Relaxed point defects in TiAl7RhPt (I4mm)

Each is one defect in a periodic cell, named by the atoms that it adds and removes. Nearby atoms may have rearranged, and its site needn't be the most stable one. Unless it was free, the lattice is the bulk crystal's, which may come from another functional.

One interstitial He atom (Al14HePt2Rh2Ti2), relaxed in r2SCAN with the lattice free:
21
Lattice="4.128 4.128 0 4.1249 -4.1249 0 -10.3123 10.3123 -9.7061" pbc="T T T"
Al -4.127 6.182 -7.786
Al -6.188 8.243 -7.786
Al -2.055 8.254 -7.786
Al -4.116 10.314 -7.786
Rh -2.059 6.186 -6.491
Rh -2.057 10.312 -6.471
Al -2.06 4.142 -4.95
Al -4.103 6.184 -4.95
Al -0.015 6.187 -4.95
Al -2.058 8.229 -4.95
Pt 0.003 4.123 -3.352
He 2.067 6.187 -3.351
Pt 4.13 4.125 -3.349
Al 2.066 0.055 -1.956
Al 0.06 2.061 -1.956
Al 4.072 2.061 -1.956
Al 2.066 4.067 -1.956
Al 6.192 2.062 -0.056
Ti 4.128 -0.002 -0.027
Al 2.066 2.061 -0.017
Ti 4.13 4.125 -0.025
